Relaxed crystal structures

Sc2Si (Pnma), relaxed in optB86b-vdW:
{"group": "Pnma", "cell": {"a": 6.036, "b": 4.261, "c": 8.963}, "sites": [["Sc", "4c", 0.0662, 0.25, 0.2023], ["Sc", "4c", 0.1661, 0.25, 0.5458], ["Si", "4c", 0.2108, 0.25, 0.8665]]}

Ru2Si (Pnma), relaxed in optB86b-vdW:
{"group": "Pnma", "cell": {"a": 5.276, "b": 4.016, "c": 7.421}, "sites": [["Ru", "4c", 0.0146, 0.25, 0.2125], ["Ru", "4c", 0.1669, 0.25, 0.5648], ["Si", "4c", 0.1998, 0.25, 0.9016]]}

Ru2Si (Pnma), relaxed in LDA:
{"group": "Pnma", "cell": {"a": 5.205, "b": 3.971, "c": 7.335}, "sites": [["Ru", "4c", 0.0147, 0.25, 0.2131], ["Ru", "4c", 0.1671, 0.25, 0.5649], ["Si", "4c", 0.1985, 0.25, 0.9019]]}

Zr2Si (I4/mcm), relaxed in optB86b-vdW:
{"group": "I4/mcm", "cell": {"a": 6.587, "c": 5.298}, "sites": [["Zr", "8h", 0.1575, 0.6575, 0], ["Si", "4a", 0, 0, 0.25]]}

Hf2Si (I4/mcm), relaxed in optB86b-vdW:
{"group": "I4/mcm", "cell": {"a": 6.542, "c": 5.165}, "sites": [["Hf", "8h", 0.1567, 0.6567, 0], ["Si", "4a", 0, 0, 0.25]]}

W2Si (Fddd), relaxed in optB86b-vdW:
{"group": "Fddd", "origin": 2, "cell": {"a": 4.87, "b": 8.47, "c": 16.866}, "sites": [["W", "16f", 0.125, 0.2967, 0.125], ["W", "16g", 0.125, 0.125, 0.5456], ["Si", "16g", 0.125, 0.125, 0.0012]]}

W2Si (I4/mcm), relaxed in optB86b-vdW:
{"group": "I4/mcm", "cell": {"a": 5.957, "c": 4.904}, "sites": [["W", "8h", 0.1587, 0.6587, 0], ["Si", "4a", 0, 0, 0.25]]}
